Relaxed surfaces of RhBiSb (P21/c)

Miller indices refer to the conventional cell with roughly a = 6.9 Å, b = 6.8 Å, c = 6.9 Å, beta = 116.2°. A slab's termination, or an adsorbate's site, needn't be the most stable one. Unless it was free, the lattice is the bulk crystal's, which may come from another functional.

A (100) slab (8 Bi, 8 Rh and 8 Sb atoms), relaxed in r2SCAN:
24
Lattice="6.7273 0 0 0 6.8673 0 0 0 24.8365" pbc="T T F"
Bi 0.965 3.194 7.303
Bi 2.399 6.628 7.303
Rh 0.004 0.807 8.142
Rh 3.36 4.241 8.142
Sb 4.307 1.816 8.357
Sb 5.784 5.249 8.357
Sb 0.959 1.661 10.315
Sb 2.405 5.095 10.315
Rh 3.332 2.661 10.684
Rh 0.031 6.094 10.684
Bi 4.297 0.188 11.516
Bi 5.794 3.621 11.516
Bi 2.43 2.827 13.32
Bi 0.933 6.26 13.32
Rh 3.395 0.354 14.153
Rh 6.696 3.788 14.153
Sb 5.768 1.354 14.522
Sb 4.323 4.787 14.522
Sb 2.421 1.199 16.479
Sb 0.943 4.633 16.479
Rh 6.723 2.207 16.694
Rh 3.367 5.641 16.694
Bi 4.328 3.254 17.533
Bi 5.763 6.687 17.533

A (100) slab with H added as an adsorbate (8 Bi, 1 H, 8 Rh and 8 Sb atoms), relaxed in r2SCAN with the first 12 atoms held:
25
Lattice="6.7273 0 0 0 6.8673 0 0 0 24.8365" pbc="T T F"
Bi 0.965 3.194 6.053
Bi 2.399 6.628 6.053
Rh 0.004 0.807 6.892
Rh 3.36 4.241 6.892
Sb 4.307 1.816 7.107
Sb 5.784 5.249 7.107
Sb 0.959 1.661 9.065
Sb 2.405 5.095 9.065
Rh 3.332 2.661 9.434
Rh 0.031 6.094 9.434
Bi 4.297 0.188 10.266
Bi 5.794 3.621 10.266
Bi 2.438 2.819 12.077
Bi 0.939 6.257 12.068
Rh 3.398 0.351 12.883
Rh 6.691 3.779 12.901
Sb 5.771 1.341 13.289
Sb 4.322 4.779 13.292
Sb 2.423 1.254 15.219
Sb 0.912 4.701 15.203
Rh 0.005 2.254 15.441
Rh 3.319 5.76 15.512
Bi 4.369 3.296 16.217
Bi 5.777 6.733 16.339
H 2.906 5.901 17.037

A (100) slab with H added as an adsorbate (8 Bi, 1 H, 8 Rh and 8 Sb atoms), relaxed in r2SCAN with the first 12 atoms held:
25
Lattice="6.7273 0 0 0 6.8673 0 0 0 24.8365" pbc="T T F"
Bi 0.965 3.194 6.053
Bi 2.399 6.628 6.053
Rh 0.004 0.807 6.892
Rh 3.36 4.241 6.892
Sb 4.307 1.816 7.107
Sb 5.784 5.249 7.107
Sb 0.959 1.661 9.065
Sb 2.405 5.095 9.065
Rh 3.332 2.661 9.434
Rh 0.031 6.094 9.434
Bi 4.297 0.188 10.266
Bi 5.794 3.621 10.266
Bi 2.41 2.791 12.061
Bi 0.917 6.275 12.09
Rh 3.397 0.336 12.895
Rh 6.706 3.803 12.905
Sb 4.303 4.749 13.194
Sb 5.766 1.381 13.317
H 4.938 6.19 15.101
Sb 1.019 4.601 15.236
Sb 2.49 1.165 15.263
Rh 3.45 5.577 15.435
Rh 0.074 2.162 15.471
Bi 4.41 3.182 16.283
Bi 6.079 6.685 16.633

A (100) slab with S added as an adsorbate (8 Bi, 8 Rh, 1 S and 8 Sb atoms), relaxed in r2SCAN with the first 12 atoms held:
25
Lattice="6.7273 0 0 0 6.8673 0 0 0 24.8365" pbc="T T F"
Bi 0.965 3.194 6.053
Bi 2.399 6.628 6.053
Rh 0.004 0.807 6.892
Rh 3.36 4.241 6.892
Sb 4.307 1.816 7.107
Sb 5.784 5.249 7.107
Sb 0.959 1.661 9.065
Sb 2.405 5.095 9.065
Rh 3.332 2.661 9.434
Rh 0.031 6.094 9.434
Bi 4.297 0.188 10.266
Bi 5.794 3.621 10.266
Bi 2.427 2.822 12.068
Bi 0.923 6.273 12.073
Rh 3.391 0.352 12.902
Rh 6.703 3.81 12.943
Sb 5.764 1.382 13.249
Sb 4.305 4.785 13.26
Sb 2.399 1.133 15.222
Sb 1.083 4.509 15.214
Rh 6.699 2.216 15.49
Rh 3.37 5.619 15.473
Bi 5.775 6.548 16.214
Bi 4.235 3.161 16.422
S 6.237 1.665 17.762

A (100) slab with S added as an adsorbate (8 Bi, 8 Rh, 1 S and 8 Sb atoms), relaxed in r2SCAN with the first 12 atoms held:
25
Lattice="6.7273 0 0 0 6.8673 0 0 0 24.8365" pbc="T T F"
Bi 0.965 3.194 6.053
Bi 2.399 6.628 6.053
Rh 0.004 0.807 6.892
Rh 3.36 4.241 6.892
Sb 4.307 1.816 7.107
Sb 5.784 5.249 7.107
Sb 0.959 1.661 9.065
Sb 2.405 5.095 9.065
Rh 3.332 2.661 9.434
Rh 0.031 6.094 9.434
Bi 4.297 0.188 10.266
Bi 5.794 3.621 10.266
Bi 2.449 2.844 12.068
Bi 0.936 6.256 12.085
Rh 3.399 0.35 12.865
Rh 6.694 3.783 12.905
Sb 5.756 1.345 13.302
Sb 4.311 4.817 13.308
Sb 2.494 1.226 15.22
Sb 1.031 4.502 15.18
Rh 0.054 2.106 15.465
Rh 3.374 5.568 15.589
Bi 4.463 3.175 16.297
Bi 6.092 6.707 16.756
S 3.532 0.125 17.459
